Relaxed surfaces of Mg4Rh4Ir3P6 (Pm-3n)

Miller indices refer to the conventional cell with roughly a = 7.8 Å. A slab's termination, or an adsorbate's site, needn't be the most stable one. Unless it was free, the lattice is the bulk crystal's, which may come from another functional.

A (111) slab (12 Ir, 16 Mg, 24 P and 16 Rh atoms), relaxed in RPBE with the first 47 atoms held:
68
Lattice="11.2738 0 0 5.6369 9.7634 0 0 0 22.7182" pbc="T T F"
Mg 0 0 5.886
P 11.301 4.313 5.958
P 9.359 7.583 5.958
P 13.162 7.631 5.958
Rh 9.89 2.475 6.322
Mg 8.551 4.934 6.275
Mg 13.999 4.938 6.275
Rh 15.459 7.327 6.322
Rh 8.473 9.724 6.322
Mg 11.271 9.654 6.275
Ir 12.656 2.46 6.361
Ir 7.076 7.336 6.361
Ir 14.089 9.731 6.361
P 3.779 2.169 6.471
P 7.506 2.188 6.471
P 5.626 5.407 6.471
Rh 11.274 6.509 7.476
P 1.806 1.043 8.221
P 9.468 1.043 8.221
P 5.637 7.678 8.221
Ir 4.228 0.814 8.545
Rh 7.046 0.814 8.545
Rh 2.818 3.254 8.545
Mg 5.637 3.254 8.545
Ir 8.455 3.254 8.545
Mg 11.274 3.254 8.545
Ir 4.228 5.695 8.545
Rh 7.046 5.695 8.545
Mg 8.455 8.136 8.545
Mg 14.092 8.136 8.545
P 9.468 5.466 8.869
P 13.08 5.466 8.869
P 11.274 8.594 8.869
Rh 0 0 9.696
P 5.637 1.169 10.523
P 3.831 4.297 10.523
P 7.443 4.297 10.523
Mg 2.818 1.627 10.846
Mg 8.455 1.627 10.846
Rh 9.865 4.068 10.846
Ir 12.683 4.068 10.846
Mg 5.637 6.509 10.846
Ir 8.455 6.509 10.846
Mg 11.274 6.509 10.846
Rh 14.092 6.509 10.846
Rh 9.865 8.95 10.846
Ir 12.683 8.95 10.846
P 11.285 2.089 11.223
P 7.44 8.709 11.223
P 15.096 8.729 11.223
Rh 5.637 3.254 11.935
P 11.298 4.378 12.895
P 9.416 7.553 12.895
P 13.107 7.596 12.895
Ir 2.853 0.013 13.073
Rh 8.407 0.031 13.117
Mg 5.64 0.119 13.123
Rh 1.46 2.467 13.117
Ir 9.836 2.464 13.073
Mg 2.921 4.82 13.123
Mg 8.35 4.824 13.123
Ir 4.222 7.286 13.073
Rh 7.043 7.265 13.117
P 3.751 2.13 13.439
P 7.553 2.183 13.439
P 5.606 5.45 13.439
Mg 0 0 13.531
Rh 11.274 6.509 13.754

A (111) slab with C added as an adsorbate (1 C, 12 Ir, 16 Mg, 24 P and 16 Rh atoms), relaxed in RPBE with the first 35 atoms held:
69
Lattice="11.2738 0 0 5.6369 9.7634 0 0 0 22.7182" pbc="T T F"
Rh 11.274 6.509 6.472
Mg 0 0 6.715
P 3.741 2.127 6.768
P 7.561 2.177 6.768
P 5.608 5.46 6.768
Rh 8.415 0.03 7.12
Mg 5.639 0.121 7.098
Rh 1.455 2.461 7.12
Mg 2.922 4.819 7.098
Mg 8.349 4.823 7.098
Rh 7.041 7.273 7.12
Ir 2.846 0.016 7.162
Ir 9.837 2.457 7.162
Ir 4.228 7.291 7.162
P 11.297 4.374 7.329
P 9.414 7.556 7.329
P 13.111 7.596 7.329
Rh 5.637 3.254 8.221
P 11.274 2.085 9.048
P 7.443 8.721 9.048
P 15.105 8.721 9.048
Mg 2.818 1.627 9.372
Mg 8.455 1.627 9.372
Rh 9.865 4.068 9.372
Ir 12.683 4.068 9.372
Mg 5.637 6.509 9.372
Ir 8.455 6.509 9.372
Mg 11.274 6.509 9.372
Rh 14.092 6.509 9.372
Rh 9.865 8.95 9.372
Ir 12.683 8.95 9.372
P 5.637 1.169 9.696
P 3.831 4.297 9.696
P 7.443 4.297 9.696
Rh 0 0 10.523
P 9.482 5.464 11.293
P 13.074 5.479 11.293
P 11.268 8.579 11.289
Rh 7.051 0.837 11.642
Rh 2.871 3.26 11.64
Mg 11.273 3.313 11.647
Ir 4.21 0.812 11.666
Ir 8.43 3.262 11.668
Rh 7.046 5.739 11.703
Ir 4.219 5.757 11.707
Mg 8.542 8.085 11.671
Mg 14.023 8.101 11.669
Mg 5.638 3.205 11.884
P 1.809 1.04 12.01
P 9.474 1.066 12.019
P 5.643 7.67 11.986
Rh 11.273 6.483 12.674
P 5.606 5.207 13.631
P 3.749 2.094 13.778
P 7.534 2.132 13.776
Ir 12.67 2.468 13.84
Ir 14.1 9.693 13.833
Rh 9.883 2.491 13.9
Mg 8.597 4.95 13.928
Mg 13.947 4.961 13.916
Mg 11.27 9.643 13.908
Rh 8.447 9.658 13.861
Rh 4.286 7.297 14.121
Ir 6.969 7.294 14.079
P 11.304 4.325 14.21
P 9.385 7.585 14.29
P 13.142 7.641 14.289
Mg 11.255 0.128 14.43
C 5.69 7.637 15.389

A (111) slab with C added as an adsorbate (1 C, 12 Ir, 16 Mg, 24 P and 16 Rh atoms), relaxed in RPBE with the first 35 atoms held:
69
Lattice="11.2738 0 0 5.6369 9.7634 0 0 0 22.7182" pbc="T T F"
Rh 11.274 6.509 6.472
Mg 0 0 6.715
P 3.741 2.127 6.768
P 7.561 2.177 6.768
P 5.608 5.46 6.768
Rh 8.415 0.03 7.12
Mg 5.639 0.121 7.098
Rh 1.455 2.461 7.12
Mg 2.922 4.819 7.098
Mg 8.349 4.823 7.098
Rh 7.041 7.273 7.12
Ir 2.846 0.016 7.162
Ir 9.837 2.457 7.162
Ir 4.228 7.291 7.162
P 11.297 4.374 7.329
P 9.414 7.556 7.329
P 13.111 7.596 7.329
Rh 5.637 3.254 8.221
P 11.274 2.085 9.048
P 7.443 8.721 9.048
P 15.105 8.721 9.048
Mg 2.818 1.627 9.372
Mg 8.455 1.627 9.372
Rh 9.865 4.068 9.372
Ir 12.683 4.068 9.372
Mg 5.637 6.509 9.372
Ir 8.455 6.509 9.372
Mg 11.274 6.509 9.372
Rh 14.092 6.509 9.372
Rh 9.865 8.95 9.372
Ir 12.683 8.95 9.372
P 5.637 1.169 9.696
P 3.831 4.297 9.696
P 7.443 4.297 9.696
Rh 0 0 10.523
P 9.472 5.458 11.28
P 13.081 5.452 11.331
P 11.277 8.561 11.301
Rh 7.071 0.842 11.636
Rh 2.874 3.224 11.62
Mg 11.285 3.306 11.629
Rh 6.997 5.68 11.64
Ir 4.242 0.796 11.684
Ir 8.442 3.262 11.651
Ir 4.208 5.743 11.687
Mg 8.508 8.076 11.676
Mg 13.953 8.107 11.766
P 1.832 1.006 12.008
P 9.491 1.071 11.961
Mg 5.629 3.257 12.03
P 5.587 7.687 12.01
Rh 11.249 6.368 12.762
P 7.514 2.274 13.739
P 3.8 2.081 13.776
Ir 1.4 2.413 13.819
P 5.579 5.436 13.766
Ir 8.502 0.113 13.922
Rh 9.908 2.521 13.855
Mg 8.561 4.948 13.888
Ir 6.991 7.326 13.871
Mg 11.375 9.475 13.89
Rh 8.5 9.663 13.915
Mg 3.008 4.658 14.002
Rh 15.323 7.357 13.967
P 11.325 4.259 14.198
Mg 0.022 0.024 14.33
P 9.295 7.52 14.288
C 13.579 8.236 14.632
P 12.785 6.696 14.729

A (111) slab with C added as an adsorbate (1 C, 12 Ir, 16 Mg, 24 P and 16 Rh atoms), relaxed in RPBE with the first 47 atoms held:
69
Lattice="11.2738 0 0 5.6369 9.7634 0 0 0 22.7182" pbc="T T F"
Mg 0 0 5.886
P 11.301 4.313 5.958
P 9.359 7.583 5.958
P 13.162 7.631 5.958
Rh 9.89 2.475 6.322
Mg 8.551 4.934 6.275
Mg 13.999 4.938 6.275
Rh 15.459 7.327 6.322
Rh 8.473 9.724 6.322
Mg 11.271 9.654 6.275
Ir 12.656 2.46 6.361
Ir 7.076 7.336 6.361
Ir 14.089 9.731 6.361
P 3.779 2.169 6.471
P 7.506 2.188 6.471
P 5.626 5.407 6.471
Rh 11.274 6.509 7.476
P 1.806 1.043 8.221
P 9.468 1.043 8.221
P 5.637 7.678 8.221
Ir 4.228 0.814 8.545
Rh 7.046 0.814 8.545
Rh 2.818 3.254 8.545
Mg 5.637 3.254 8.545
Ir 8.455 3.254 8.545
Mg 11.274 3.254 8.545
Ir 4.228 5.695 8.545
Rh 7.046 5.695 8.545
Mg 8.455 8.136 8.545
Mg 14.092 8.136 8.545
P 9.468 5.466 8.869
P 13.08 5.466 8.869
P 11.274 8.594 8.869
Rh 0 0 9.696
P 5.637 1.169 10.523
P 3.831 4.297 10.523
P 7.443 4.297 10.523
Mg 2.818 1.627 10.846
Mg 8.455 1.627 10.846
Rh 9.865 4.068 10.846
Ir 12.683 4.068 10.846
Mg 5.637 6.509 10.846
Ir 8.455 6.509 10.846
Mg 11.274 6.509 10.846
Rh 14.092 6.509 10.846
Rh 9.865 8.95 10.846
Ir 12.683 8.95 10.846
P 11.307 2.084 11.151
P 7.437 8.696 11.204
P 15.085 8.742 11.191
Rh 5.497 3.224 11.991
P 11.334 4.401 12.875
P 9.36 7.485 12.914
P 13.095 7.599 12.881
Rh 8.356 0.149 13.141
Rh 1.488 2.462 13.084
Ir 9.977 2.452 13.115
Mg 8.235 4.635 13.091
Mg 2.898 4.833 13.118
Rh 7.007 7.218 13.124
Ir 15.454 7.372 13.082
Ir 8.435 9.738 13.058
Mg 11.171 9.5 13.222
P 3.697 2.087 13.41
P 5.512 5.478 13.465
Mg 5.666 9.747 13.547
C 8.28 2.094 13.821
Rh 11.276 6.526 13.753
P 6.553 2.038 13.886

A (111) slab (12 Ir, 16 Mg, 24 P and 16 Rh atoms), relaxed in RPBE with the first 35 atoms held:
68
Lattice="11.2738 0 0 5.6369 9.7634 0 0 0 22.7182" pbc="T T F"
Rh 11.274 6.509 6.472
Mg 0 0 6.715
P 3.741 2.127 6.768
P 7.561 2.177 6.768
P 5.608 5.46 6.768
Rh 8.415 0.03 7.12
Mg 5.639 0.121 7.098
Rh 1.455 2.461 7.12
Mg 2.922 4.819 7.098
Mg 8.349 4.823 7.098
Rh 7.041 7.273 7.12
Ir 2.846 0.016 7.162
Ir 9.837 2.457 7.162
Ir 4.228 7.291 7.162
P 11.297 4.374 7.329
P 9.414 7.556 7.329
P 13.111 7.596 7.329
Rh 5.637 3.254 8.221
P 11.274 2.085 9.048
P 7.443 8.721 9.048
P 15.105 8.721 9.048
Mg 2.818 1.627 9.372
Mg 8.455 1.627 9.372
Rh 9.865 4.068 9.372
Ir 12.683 4.068 9.372
Mg 5.637 6.509 9.372
Ir 8.455 6.509 9.372
Mg 11.274 6.509 9.372
Rh 14.092 6.509 9.372
Rh 9.865 8.95 9.372
Ir 12.683 8.95 9.372
P 5.637 1.169 9.696
P 3.831 4.297 9.696
P 7.443 4.297 9.696
Rh 0 0 10.523
P 9.483 5.463 11.291
P 13.075 5.48 11.29
P 11.264 8.582 11.289
Rh 7.043 0.849 11.64
Rh 2.85 3.239 11.638
Rh 7.018 5.674 11.641
Ir 4.211 0.816 11.667
Ir 8.459 3.24 11.667
Mg 11.278 3.334 11.662
Ir 4.239 5.707 11.667
Mg 8.524 8.091 11.664
Mg 14.019 8.099 11.663
P 1.81 1.027 12.031
P 9.478 1.054 12.03
P 5.622 7.682 12.031
Mg 5.638 3.254 12.06
Rh 11.275 6.508 12.693
P 3.767 2.152 13.769
P 7.528 2.185 13.768
Ir 12.665 2.469 13.847
P 5.618 5.424 13.767
Ir 7.08 7.323 13.848
Ir 14.077 9.73 13.847
Rh 9.902 2.482 13.903
Mg 8.572 4.943 13.902
Mg 13.982 4.948 13.9
Rh 15.447 7.332 13.905
Mg 11.269 9.628 13.899
Rh 8.473 9.71 13.904
Mg -0.001 -0.001 14.333
P 11.309 4.323 14.251
P 9.364 7.57 14.253
P 13.148 7.629 14.252

A (111) slab with CH3 added as an adsorbate (1 C, 3 H, 12 Ir, 16 Mg, 24 P and 16 Rh atoms), relaxed in RPBE with the first 47 atoms held:
72
Lattice="11.2738 0 0 5.6369 9.7634 0 0 0 22.7182" pbc="T T F"
Mg 0 0 5.886
P 11.301 4.313 5.958
P 9.359 7.583 5.958
P 13.162 7.631 5.958
Rh 9.89 2.475 6.322
Mg 8.551 4.934 6.275
Mg 13.999 4.938 6.275
Rh 15.459 7.327 6.322
Rh 8.473 9.724 6.322
Mg 11.271 9.654 6.275
Ir 12.656 2.46 6.361
Ir 7.076 7.336 6.361
Ir 14.089 9.731 6.361
P 3.779 2.169 6.471
P 7.506 2.188 6.471
P 5.626 5.407 6.471
Rh 11.274 6.509 7.476
P 1.806 1.043 8.221
P 9.468 1.043 8.221
P 5.637 7.678 8.221
Ir 4.228 0.814 8.545
Rh 7.046 0.814 8.545
Rh 2.818 3.254 8.545
Mg 5.637 3.254 8.545
Ir 8.455 3.254 8.545
Mg 11.274 3.254 8.545
Ir 4.228 5.695 8.545
Rh 7.046 5.695 8.545
Mg 8.455 8.136 8.545
Mg 14.092 8.136 8.545
P 9.468 5.466 8.869
P 13.08 5.466 8.869
P 11.274 8.594 8.869
Rh 0 0 9.696
P 5.637 1.169 10.523
P 3.831 4.297 10.523
P 7.443 4.297 10.523
Mg 2.818 1.627 10.846
Mg 8.455 1.627 10.846
Rh 9.865 4.068 10.846
Ir 12.683 4.068 10.846
Mg 5.637 6.509 10.846
Ir 8.455 6.509 10.846
Mg 11.274 6.509 10.846
Rh 14.092 6.509 10.846
Rh 9.865 8.95 10.846
Ir 12.683 8.95 10.846
P 11.301 2.092 11.219
P 7.461 8.724 11.214
P 15.104 8.734 11.22
Rh 5.655 3.268 11.989
P 11.324 4.376 12.895
P 9.426 7.586 12.897
P 13.114 7.593 12.887
Ir 2.859 0.034 13.112
Rh 8.416 0.036 13.114
Mg 5.64 0.081 13.084
Ir 9.854 2.467 13.072
Mg 2.903 4.837 13.088
Mg 8.38 4.843 13.116
Ir 4.234 7.294 13.069
Rh 7.054 7.287 13.113
Rh 1.478 2.461 13.15
P 7.572 2.192 13.434
P 5.627 5.467 13.438
Mg 0.022 0.014 13.567
P 3.817 2.177 13.588
Rh 11.276 6.514 13.752
C 4.302 2.418 15.402
H 5.225 1.872 15.643
H 4.477 3.484 15.61
H 3.486 2.047 16.035

A (111) slab with CH3 added as an adsorbate (1 C, 3 H, 12 Ir, 16 Mg, 24 P and 16 Rh atoms), relaxed in RPBE with the first 35 atoms held:
72
Lattice="11.2738 0 0 5.6369 9.7634 0 0 0 22.7182" pbc="T T F"
Rh 11.274 6.509 6.472
Mg 0 0 6.715
P 3.741 2.127 6.768
P 7.561 2.177 6.768
P 5.608 5.46 6.768
Rh 8.415 0.03 7.12
Mg 5.639 0.121 7.098
Rh 1.455 2.461 7.12
Mg 2.922 4.819 7.098
Mg 8.349 4.823 7.098
Rh 7.041 7.273 7.12
Ir 2.846 0.016 7.162
Ir 9.837 2.457 7.162
Ir 4.228 7.291 7.162
P 11.297 4.374 7.329
P 9.414 7.556 7.329
P 13.111 7.596 7.329
Rh 5.637 3.254 8.221
P 11.274 2.085 9.048
P 7.443 8.721 9.048
P 15.105 8.721 9.048
Mg 2.818 1.627 9.372
Mg 8.455 1.627 9.372
Rh 9.865 4.068 9.372
Ir 12.683 4.068 9.372
Mg 5.637 6.509 9.372
Ir 8.455 6.509 9.372
Mg 11.274 6.509 9.372
Rh 14.092 6.509 9.372
Rh 9.865 8.95 9.372
Ir 12.683 8.95 9.372
P 5.637 1.169 9.696
P 3.831 4.297 9.696
P 7.443 4.297 9.696
Rh 0 0 10.523
P 9.481 5.471 11.3
P 13.07 5.482 11.295
P 11.259 8.58 11.298
Rh 7.039 0.852 11.637
Rh 2.853 3.244 11.643
Rh 7.02 5.686 11.633
Ir 4.203 0.812 11.658
Ir 8.456 3.235 11.659
Mg 11.281 3.319 11.655
Ir 4.237 5.703 11.668
Mg 8.488 8.108 11.677
Mg 14.044 8.106 11.652
P 1.821 1.019 12.022
P 9.489 1.048 12.025
P 5.648 7.666 12.024
Mg 5.636 3.256 12.051
Rh 11.285 6.506 12.759
P 3.765 2.137 13.759
P 7.523 2.18 13.763
Ir 12.669 2.453 13.848
P 5.642 5.436 13.763
Ir 14.086 9.728 13.84
Rh 9.903 2.477 13.897
Mg 8.524 4.912 13.863
Mg 13.997 4.941 13.896
Ir 7.105 7.316 13.905
Rh 15.473 7.334 13.905
Mg 11.28 9.674 13.865
Rh 8.49 9.7 13.952
P 11.316 4.31 14.245
P 13.173 7.626 14.245
P 9.434 7.544 14.379
Mg 5.658 9.75 14.358
C 9.893 7.237 16.188
H 9.959 6.16 16.4
H 10.873 7.684 16.411
H 9.126 7.691 16.828

A (111) slab with CH3 added as an adsorbate (1 C, 3 H, 12 Ir, 16 Mg, 24 P and 16 Rh atoms), relaxed in RPBE with the first 47 atoms held:
72
Lattice="11.2738 0 0 5.6369 9.7634 0 0 0 22.7182" pbc="T T F"
Mg 0 0 5.886
P 11.301 4.313 5.958
P 9.359 7.583 5.958
P 13.162 7.631 5.958
Rh 9.89 2.475 6.322
Mg 8.551 4.934 6.275
Mg 13.999 4.938 6.275
Rh 15.459 7.327 6.322
Rh 8.473 9.724 6.322
Mg 11.271 9.654 6.275
Ir 12.656 2.46 6.361
Ir 7.076 7.336 6.361
Ir 14.089 9.731 6.361
P 3.779 2.169 6.471
P 7.506 2.188 6.471
P 5.626 5.407 6.471
Rh 11.274 6.509 7.476
P 1.806 1.043 8.221
P 9.468 1.043 8.221
P 5.637 7.678 8.221
Ir 4.228 0.814 8.545
Rh 7.046 0.814 8.545
Rh 2.818 3.254 8.545
Mg 5.637 3.254 8.545
Ir 8.455 3.254 8.545
Mg 11.274 3.254 8.545
Ir 4.228 5.695 8.545
Rh 7.046 5.695 8.545
Mg 8.455 8.136 8.545
Mg 14.092 8.136 8.545
P 9.468 5.466 8.869
P 13.08 5.466 8.869
P 11.274 8.594 8.869
Rh 0 0 9.696
P 5.637 1.169 10.523
P 3.831 4.297 10.523
P 7.443 4.297 10.523
Mg 2.818 1.627 10.846
Mg 8.455 1.627 10.846
Rh 9.865 4.068 10.846
Ir 12.683 4.068 10.846
Mg 5.637 6.509 10.846
Ir 8.455 6.509 10.846
Mg 11.274 6.509 10.846
Rh 14.092 6.509 10.846
Rh 9.865 8.95 10.846
Ir 12.683 8.95 10.846
P 11.287 2.073 11.214
P 15.096 8.727 11.218
P 7.472 8.745 11.253
Rh 5.618 3.233 11.92
P 11.305 4.351 12.885
P 9.46 7.514 12.856
P 13.124 7.589 12.898
Rh 8.412 0.019 13.121
Mg 5.648 0.142 13.114
Rh 1.489 2.45 13.081
Ir 9.849 2.445 13.065
Mg 2.946 4.81 13.125
Mg 8.333 4.798 13.116
Ir 4.232 7.283 13.067
Rh 7.051 7.255 13.105
Ir 8.53 9.689 13.256
P 3.767 2.168 13.398
P 7.558 2.172 13.435
P 5.612 5.445 13.447
Mg 5.637 9.753 13.502
Rh 11.299 6.472 13.746
C 8.154 9.608 15.382
H 7.68 8.659 15.675
H 1.9 0.676 15.758
H 9.13 9.67 15.886
